Relaxed structures: amorphous As35Ge35Se30

A learned potential made each cell by melting and quenching, and DFT then relaxed it at 0 K.

A cell of the glass, with its volume free (As34Ge34Se29), relaxed in r2SCAN+rVV10:
97
Lattice="13.5574 0 0 0 13.5574 0 0 0 13.5574" pbc="T T T"
As 11.579 2.195 0.346
As 6.419 5.742 0.386
Se 1.962 13.089 0.429
As 4.642 7.486 0.647
As 2.644 5.998 0.721
Se 1.067 2.96 0.91
Ge 1.187 8.05 0.9
Ge 12.165 8.33 0.877
Se 11.595 5.929 1.031
Ge 3.219 11.152 1.15
Ge 3.109 1.644 1.299
As 12.113 0.016 1.552
As 9.737 12.793 1.704
Se 6.979 2.029 1.81
As 8.952 8.561 1.829
As 6.757 9.78 1.855
Se 4.858 12.586 2.206
Ge 7.799 6.439 2.321
Ge 10.715 2.961 2.583
Ge 9.966 5.292 2.618
As 2.522 9.305 2.59
Ge 8.947 1.261 2.915
Se 12.109 9.573 3.102
Ge 0.545 12.924 3.343
As 6.758 11.721 3.4
Se 2.488 1.073 3.719
Se 4.789 3.685 3.769
Ge 0.349 4.927 3.777
Ge 10.134 8.444 4.025
Ge 0.786 10.262 4.139
Se 12.461 2.895 4.202
Ge 2.428 3.419 4.502
Se 6.949 7.02 4.474
Se 10.79 6.255 4.671
Se 3.5 7.094 4.832
Se 9.747 11.721 4.783
Ge 5.243 5.502 5.225
As 8.055 1.439 5.265
Se 3.591 11.706 5.335
As 5.759 10.578 5.437
As 5.639 0.758 5.536
As 8.427 3.795 5.867
As 9.056 9.681 5.868
As 0.348 12.583 5.999
Se 0.287 5.209 6.309
As 0.758 9.117 6.476
Ge 1.906 6.941 6.563
Ge 8.737 12.951 6.571
As 11.406 1.362 6.853
Ge 2.748 2.777 6.973
As 6.373 12.395 7.013
Ge 6.239 4.156 7.095
Ge 2.492 10.698 7.237
As 11.829 7.526 7.34
Ge 1.245 0.815 7.406
As 5.064 2.045 7.601
Ge 10.826 9.699 7.574
Ge 12.239 11.721 7.645
Ge 9.774 2.956 7.765
As 10.451 13.236 8.34
Se 3.146 6.382 8.513
Se 13.01 1.858 8.619
As 9.797 6.69 8.582
Se 4.195 9.688 8.651
Ge 1.969 4.295 8.874
As 1.982 12.434 8.956
Se 8.197 1.667 9.061
Ge 10.833 4.603 9.247
Se 6.565 5.268 9.203
As 13.056 7.756 9.475
Ge 13.242 5.272 9.612
Se 7.606 9.225 9.591
As 13.507 11.342 9.833
As 9.906 9.892 9.903
Ge 3.917 11.415 10.291
Ge 7.696 3.534 10.413
Se 5.903 12.711 10.429
As 10.803 7.69 10.613
Se 3.01 3.747 11.04
Se 9.815 4.096 11.38
As 10.371 12.577 11.473
As 12.805 13.17 11.455
Ge 2.237 6.133 11.79
As 4.666 8.101 11.787
Ge 6.92 9.016 11.904
Ge 0.738 2.841 12.025
Se 6.099 2.773 11.958
Se 13.376 5.225 12.029
Se 1.228 9.3 12.297
Ge 3.468 10.144 12.4
Se 7.983 6.916 12.499
Se 10.915 10.593 12.914
As 5.771 12.659 12.861
Ge 9.729 0.662 13.224
Ge 7.299 1.105 13.171
As 7.593 10.97 13.352
As 12.979 11.735 13.534

A cell of the glass, with its volume free (As36Ge36Se31), relaxed in r2SCAN+rVV10:
103
Lattice="13.9344 0 0 0 13.9344 0 0 0 13.9344" pbc="T T T"
Ge 3.751 7.304 0.195
Ge 4.578 2.122 0.282
Ge 7.465 6.332 0.44
Ge 10.731 7.741 0.527
As 8.004 11.1 0.52
As 10.708 1.218 0.818
As 10.778 3.696 0.918
Ge 5.627 10.489 0.897
As 1.768 10.63 0.921
As 0.114 5.716 1.038
Se 0.534 1.91 1.222
As 0.171 12.401 1.414
Se 5.304 8.266 1.762
Ge 12.094 10.888 1.897
As 3.678 4.761 2.041
As 2.165 6.72 2.026
Se 8.898 7.736 2
As 8.329 13.08 2.036
As 6.356 2.094 2.077
As 12.254 6.923 2.276
Se 4.604 11.908 2.549
Ge 0.011 3.79 2.592
As 6.936 4.499 2.568
Ge 9.319 3.958 2.832
Ge 1.11 9.492 3.063
Ge 10.366 12.199 3.272
Se 2.783 1.18 3.488
As 12.682 9.03 3.496
Ge 2.245 3.553 3.581
Ge 6.663 12.231 3.643
Ge 10.787 5.539 3.967
Se 12.133 13.712 4.038
Ge 5.068 1.537 4.066
Se 9.109 2.172 4.436
Se 7.252 10.107 4.504
As 12.642 4.023 4.678
Se 4.737 6.532 4.925
Ge 11.395 1.872 4.976
Ge 6.809 5.292 4.988
As 2.354 8.976 5.101
As 1.128 11.153 5.078
Ge 9.441 10.766 5.175
Se 6.158 13.783 5.37
Ge 3.194 4.771 5.524
Ge 9.067 6.661 5.467
As 0.585 7.304 5.705
As 10.488 8.664 6
As 4.657 2.861 6.073
Se 13.043 10.739 6.388
Ge 3.039 12.765 6.645
Se 1.136 2.072 6.685
As 6.737 3.681 6.948
As 1.959 5.956 7.305
Se 9.177 11.771 7.38
Ge 11.438 1.84 7.453
Se 9.362 5.324 7.484
Ge 13.666 8.724 7.537
Se 4.666 11.089 7.458
Ge 3.313 1.35 7.609
Se 9.118 1.394 7.966
Ge 0.67 3.938 8.038
Ge 9.284 9.495 7.988
Se 12.218 4.098 8.194
Se 7.157 8.439 8.251
Se 1.338 12.626 8.43
As 5.19 4.932 8.476
Se 12.406 0.145 8.799
Ge 12 7.313 8.924
Ge 8.236 6.533 9.21
As 3.915 2.935 9.55
Ge 1.233 8.804 9.559
Se 5.591 0.108 9.651
Ge 4.712 11.798 9.68
Ge 10.315 0.555 9.885
Se 1.795 3.799 10.14
Se 10.553 9.403 10.094
Se 3.513 8.159 10.151
Se 6.795 5.009 10.263
Se 13.889 6.918 10.374
Ge 2.351 12.155 10.53
As 0.43 10.633 11.024
As 6.229 10.466 11.1
As 10.368 2.669 11.162
Ge 9.369 7.527 11.163
Se 12.662 2.868 11.804
As 9.832 12.9 11.762
As 1.934 0.241 11.998
Ge 5.773 0.195 12.038
Ge 7.462 12.292 12.298
Ge 3.141 8.849 12.38
Se 6.184 2.491 12.461
As 10.975 6.239 12.511
Se 7.524 8.095 12.511
As 4.432 10.878 12.741
As 9.255 1.157 12.84
Se 4.534 5.448 12.825
As 13.762 13.068 12.943
As 0.808 9.185 13.009
As 9.213 4.696 13.241
Ge 12.806 1.303 13.571
As 3.811 13.741 13.572
As 2.933 3.911 13.807
Se 11.412 9.928 13.764

A cell of the glass, with its volume free (As34Ge34Se29), relaxed in r2SCAN+rVV10:
97
Lattice="13.527 0 0 0 13.527 0 0 0 13.527" pbc="T T T"
Ge 13.328 3.832 0.044
Ge 7.061 0.691 0.476
As 10.129 10.525 0.526
Ge 0.139 12.094 0.46
Ge 6.496 3.125 0.723
Se 12.049 0.363 0.876
Se 3.025 8.511 1.024
As 6.17 10.914 1.13
As 4.935 13.074 1.156
Se 8.666 4.003 1.342
Ge 9.837 8.266 1.532
Ge 4.425 4.32 1.731
Se 11.648 6.826 2.043
As 6.608 6.988 1.984
Se 12.823 3.726 2.34
Ge 5.051 8.97 2.271
Se 1.58 11.911 2.322
Ge 8.35 0.223 2.543
Se 3.537 2.237 2.69
Ge 10.809 13.287 2.869
Ge 0.208 1.541 3.071
As 7.607 11.424 3.096
As 8.303 7.968 3.464
Se 11.235 11.013 3.541
Ge 8.124 4.082 3.659
As 5.898 5.281 3.651
Se 0.874 8.616 3.733
Ge 0.064 10.827 3.831
Se 2.286 5.674 4.156
As 7.371 1.699 4.298
Ge 12.56 7.073 4.279
As 5.587 12.28 4.271
As 4.316 10.113 4.386
Se 11.625 1.231 4.577
Ge 2.917 3.432 4.637
As 9.442 5.996 4.583
Ge 2.44 13.473 5.108
Ge 12.884 4.709 5.506
Se 1.1 2.197 5.572
As 8.724 0.186 5.773
Ge 5.942 6.544 5.822
Se 11.322 8.526 5.776
Se 0.674 11.845 5.895
Ge 5.804 9.016 6.064
As 4.785 3.336 6.206
As 7.973 10.255 6.338
Ge 2.463 6.534 6.441
As 6.687 12.375 6.527
Se 8.133 6.118 6.602
Ge 2.638 9.114 6.593
Ge 12.581 0.141 6.912
Se 10.73 4.23 6.892
Se 3.223 13.153 7.413
As 4.468 5.417 7.456
As 0.449 5.656 7.545
Se 11.174 11.694 7.545
Ge 12.641 7.679 7.565
Ge 3.732 1.874 7.911
Se 4.616 9.175 8.115
Ge 8.885 0.991 8.168
Se 0.689 9.394 8.292
As 7.229 2.788 8.622
Se 8.156 10.109 8.747
As 11.265 1.704 8.876
Se 1.784 2.782 9.012
Ge 9.355 12.187 9.018
Ge 10.573 5.257 9.061
As 5.579 1.099 9.276
Se 11.072 7.575 9.353
Se 8.484 5.462 10.114
As 13.39 12.442 10.148
As 12.131 3.74 10.159
As 3.094 6.68 10.637
Ge 0.541 8.977 10.682
As 8.251 2.979 10.838
As 6.049 11.947 10.863
As 0.66 6.519 10.995
As 11.709 0.508 11.064
Se 2.592 10.311 11.148
As 12.161 10.426 11.086
Ge 2.552 3.042 11.257
As 4.738 1.914 11.404
As 9.859 12.428 11.415
Ge 7.73 0.257 11.575
As 6.201 3.86 11.892
Ge 9.392 9.354 11.926
Se 6.018 8.076 12.003
Ge 1.638 12.616 12
Ge 3.741 8.424 12.279
Ge 4.315 13.056 12.289
Se 11.255 3.879 12.382
Ge 7.06 10.24 12.354
As 3.211 5.061 12.513
Se 1.182 1.919 12.87
Se 9.162 7.186 13.064
As 1.072 5.959 13.408
As 12.477 10.005 13.522

A cell of the glass, with its volume free (As36Ge36Se31), relaxed in r2SCAN+rVV10:
103
Lattice="14.0991 0 0 0 14.0991 0 0 0 14.0991" pbc="T T T"
Se 1.602 8.547 0.17
Ge 7.257 11.265 0.514
As 5.482 12.926 0.602
As 11.649 9.239 0.652
Ge 0.878 4.952 0.926
As 13.852 1.501 1.026
As 7.943 7.902 1.081
As 5.907 9.26 1.098
As 2.203 1.357 1.321
As 5.662 2.627 1.621
Se 12.597 7.415 1.946
Se 12.892 10.935 1.875
Se 2.419 11.509 2.002
As 13.193 3.663 2.067
As 3.093 5.029 2.067
Ge 0.748 9.577 2.141
Ge 9.678 9.392 2.188
Se 8.863 11.624 2.226
As 7.734 3.928 2.301
Ge 7.449 6.346 2.931
Ge 1.544 13.655 2.852
As 13.227 14.061 2.9
Ge 2.42 2.936 3.237
As 5.445 0.857 3.317
As 5.796 9.71 3.555
Ge 10.133 3.3 3.742
As 5.374 7.337 3.907
Ge 2.934 6.614 3.978
Ge 3.438 10.432 4.025
As 0.301 3.729 4.182
As 10.828 8.692 4.257
As 7.667 1.094 4.427
As 1.61 8.732 4.391
Ge 13.628 1.521 4.776
As 7.776 3.502 4.763
Ge 9.136 6.939 4.769
As 3.939 1.948 4.944
Se 10.89 5.362 4.887
As 9.837 12.735 4.922
Ge 2.549 13.971 5.058
Se 13.304 11.312 5.52
Se 11.511 2.094 5.735
Ge 10.974 10.702 5.738
Se 3.762 12.056 5.762
Se 7.801 12.121 6.094
Se 2.682 5.571 6.173
Ge 5.764 7.181 6.297
As 0.819 0.611 6.644
As 7.017 0.207 6.698
Ge 10.908 14.051 6.697
As 4.958 4.918 6.785
Se 8.025 7.615 6.793
Se 4.405 8.969 6.991
Ge 13.166 13.092 7.178
Se 13.322 7.185 7.406
Ge 0.708 9.147 7.591
Se 8.791 3.306 7.847
Ge 9.052 0.951 8.002
Se 10.643 10.474 8.081
Ge 0.511 2.9 8.397
As 3.899 1.894 8.738
Se 12.206 3.309 8.663
Ge 12.963 10.333 8.84
As 1.919 12.216 9.113
As 5.172 5.45 9.218
Ge 3.888 7.832 9.168
Se 10.121 6.658 9.257
Se 6.506 10.968 9.333
Se 1.392 5.085 9.422
Ge 6.97 3.431 9.45
As 13.581 12.614 9.524
Ge 12.531 7.081 9.637
As 6.013 1.094 9.749
Ge 2.545 0.312 10.046
Se 1.69 8.599 9.966
Se 9.851 0.239 10.157
Ge 3.458 3.905 10.241
Se 0.588 1.567 10.48
Ge 5.295 9.338 10.56
Ge 12.143 3.937 10.925
Se 12.503 9.147 10.881
Ge 7.254 12.571 11.025
Ge 9.521 8.594 11.131
Ge 10.07 5.238 11.195
As 13.929 5.63 11.217
Se 7.031 7.651 11.227
Ge 1.718 10.794 11.26
As 8.08 3.86 11.685
Ge 9.489 1.861 11.926
As 5.299 1.81 12.042
As 3.435 0.2 12.346
As 5.004 12.4 12.34
As 3.945 10.241 12.407
Se 3.879 6.654 12.451
Se 11.736 2.313 12.621
Se 8.487 10.979 12.633
Ge 3.694 4.138 12.799
Se 10.248 6.892 12.886
Se 1.254 3.609 13.111
Ge 6.189 6.333 13.095
Se 8.899 0.678 13.915
Ge 6.549 0.965 14.032
As 13.898 6.939 14.051

A cell of the glass, with its volume free (As34Ge34Se29), relaxed in r2SCAN+rVV10:
97
Lattice="13.6152 0 0 0 13.6152 0 0 0 13.6152" pbc="T T T"
Ge 11.208 9.623 0.104
As 5.291 9.525 0.192
Ge 9.199 6.202 0.367
Se 10.504 12.684 0.711
Ge 5.426 13.206 0.653
Ge 8.464 11.503 0.763
Se 9.882 2.334 1.135
Se 6.816 5.596 1.074
As 8.983 9.144 1.205
As 13.171 0.557 1.437
Ge 2.73 1.907 1.435
Ge 6.095 3.265 1.489
As 12.981 10.491 1.616
As 3.807 4.056 1.891
As 0.348 4.692 1.916
Ge 13.519 8.058 1.853
As 3.389 13.242 2.022
Ge 9.825 4.544 2.223
Se 6.95 12.428 2.286
Ge 11.002 0.595 2.503
Ge 2.285 7.189 2.531
Ge 0.643 2.397 2.606
Se 2.71 9.73 2.934
As 7.391 2.103 3.24
Ge 11.94 5.176 3.264
Se 11.672 7.542 3.323
Se 5.721 7.422 4.14
Ge 5.055 9.833 4.094
As 8.345 4.162 4.223
Se 0.569 12.564 4.246
As 4.497 13.226 4.252
As 3.812 3.84 4.412
Ge 5.332 1.898 4.573
As 11.111 10.636 4.665
As 11.52 0.991 4.873
As 1.721 2.541 4.877
Se 1.584 6.861 4.941
Ge 1.806 9.195 5.144
Ge 2.332 0.154 5.23
Ge 10.125 2.936 5.446
Se 8.083 12.961 5.525
Se 11.972 4.509 5.568
Ge 13.417 10.731 5.707
As 9.159 7.106 5.813
Ge 10.441 12.637 5.926
As 6.945 8.218 6.041
As 3.717 10.154 6.303
Ge 10.407 9.108 6.473
Se 5.708 2.099 6.913
Se 12.463 8.057 7.083
Ge 7.737 0.893 7.291
Ge 1.546 2.701 7.472
As 5.887 6.609 7.575
As 2.296 0.367 7.677
Se 9.467 2.465 7.715
Ge 4.325 8.535 8.015
Se 12.878 2.562 8.102
As 9.429 6.032 8.057
Ge 1.103 6.088 8.129
As 5.617 12.003 8.066
As 13.044 11.092 8.232
As 9.343 10.31 8.363
As 10.869 12.275 8.352
Se 2.865 4.239 8.557
Ge 11.431 7.272 9.096
Se 2.344 7.971 9.209
Ge 0.634 13.006 9.239
As 7.613 7.241 9.279
Se 7.435 13.216 9.254
As 4.068 13.523 9.307
Se 5.638 10.031 9.448
Se 6.782 3.327 9.895
As 13.183 5.926 10.224
Ge 13.494 1.604 10.297
As 10.126 9.007 10.325
Se 2.477 11.918 10.339
Ge 7.42 5.357 10.872
Ge 4.949 2.362 11.221
Ge 0.118 10.454 11.269
Se 11.375 1.216 11.386
Ge 0.327 7.917 11.504
As 11.284 10.798 11.571
Ge 1.35 3.328 11.669
Se 9.485 4.842 11.951
As 4.285 8.077 12.036
As 7.735 11.341 12.037
Se 3.998 4.383 12.296
As 5.287 11.621 12.369
Ge 5.669 6.013 12.495
Se 2.21 1.244 12.833
As 7.529 8.933 12.761
Se 2.209 7.298 12.986
As 13.083 4.305 13.248
Se 6.457 1.647 13.304
Se 12.235 7.425 13.368
Ge 12.079 2.136 13.476
Se 0.893 11.092 13.484

A cell of the glass, with its volume free (As36Ge36Se31), relaxed in r2SCAN+rVV10:
103
Lattice="13.803 0 0 0 13.803 0 0 0 13.803" pbc="T T T"
As 7.443 1.027 0.048
As 3.574 9.302 0.058
Se 11.022 13.615 0.194
Se 5.918 5.827 0.447
As 0.286 5.168 0.519
Ge 8.572 12.63 0.534
Ge 1.688 1.986 0.767
Ge 5.136 2.044 0.89
As 5.871 9.548 1.038
As 8.427 3.049 1.146
Ge 13.55 8.816 1.572
Ge 2.884 12.656 1.846
Se 0.843 0.086 1.904
Ge 10.374 7.064 2.105
As 2.212 9.242 2.084
Se 12.793 10.981 2.173
As 10.292 2.078 2.476
Se 2.616 3.429 2.498
Se 9.019 9.037 2.547
Se 4.796 0.111 2.568
As 12.78 4.984 2.672
Se 8.166 12.554 2.915
Se 8.966 5.418 3.123
As 12.681 7.373 3.435
As 2.661 7.342 3.522
As 2.371 11.122 3.698
Ge 8.709 0.871 3.83
Ge 0.699 3.644 3.961
Ge 11.144 10.946 4.015
As 4.775 10.691 4.166
Ge 10.596 3.904 4.257
Ge 11.745 13.456 4.313
Se 6.867 2.33 4.399
Se 5.697 6.517 4.513
Ge 13.575 1.424 4.821
As 0.866 8.344 4.826
Ge 4.287 1.113 4.944
Ge 8.809 8.482 4.909
Ge 4.284 8.36 5.114
Se 7.7 10.524 5.52
Ge 7.836 6.306 5.629
Ge 8.432 3.766 5.746
As 5.347 12.658 5.716
Se 1.755 0.376 5.774
Se 9.955 0.359 5.792
Se 12.971 11.842 5.793
Ge 1.837 4.542 6.044
As 11.05 8.674 5.953
As 4.333 4.185 6.477
Se 11.047 6.317 6.648
As 1.169 6.824 6.651
Se 12.533 2.126 6.957
As 3.252 7.929 7.392
As 4.079 11.89 7.652
Ge 2.025 1.635 7.864
Se 7.592 3.303 7.901
Se 7.608 7.357 7.913
Ge 7.819 10.678 7.929
Se 4.329 2.226 8.006
Ge 10.224 9.945 7.979
As 0.743 3.691 8.116
Ge 12.047 11.765 8.099
Ge 13.002 8.097 8.217
As 4.467 5.948 8.271
As 5.439 9.938 8.329
Se 8.082 13.066 8.255
Ge 12.73 0.388 8.719
Ge 9.668 6.427 8.701
Se 0.203 10.405 8.717
Ge 9.764 3.835 8.97
Se 1.223 0.078 9.465
Ge 2.408 5.142 9.467
Se 10.878 8.406 9.74
As 4.435 13.132 9.798
As 0.537 6.799 10.033
Ge 6.871 13.164 10.293
As 11.682 1.862 10.428
As 4.6 10.718 10.552
As 12.574 5.201 10.821
Se 10.568 11.768 10.773
Ge 1.431 10.648 10.97
Ge 8.457 3.502 11.093
Se 6.039 3.551 11.066
Se 5.385 7.579 11.132
As 13.75 3.002 11.325
Ge 8.164 1.093 11.518
As 6.88 11 11.536
Ge 10.447 0.13 11.696
Se 2.807 4.672 11.807
As 1.425 8.18 11.867
Ge 5.051 5.422 12.067
Se 8.878 7.928 12.302
Se 0.058 11.529 12.821
As 13.058 8.684 12.886
As 12.328 6.273 13.01
Se 3.398 1.258 13.079
As 9.863 3.752 13.092
Ge 11.364 11.124 13.14
Ge 6.648 7.877 13.177
As 3.427 11.767 13.374
Ge 9.859 6.171 13.647
As 5.988 11.77 13.721
As 13.314 2.894 13.766
